Relaxed crystal structures

CePtGe2 (Immm), relaxed in r2SCAN:
{"group": "Immm", "cell": {"a": 4.445, "b": 8.794, "c": 16.639}, "sites": [["Ce", "4g", 0, 0.2454, 0], ["Ce", "4i", 0, 0, 0.2036], ["Pt", "8l", 0, 0.2464, 0.3502], ["Ge", "4i", 0, 0, 0.4267], ["Ge", "4j", 0.5, 0, 0.074], ["Ge", "8l", 0, 0.3492, 0.1987]]}
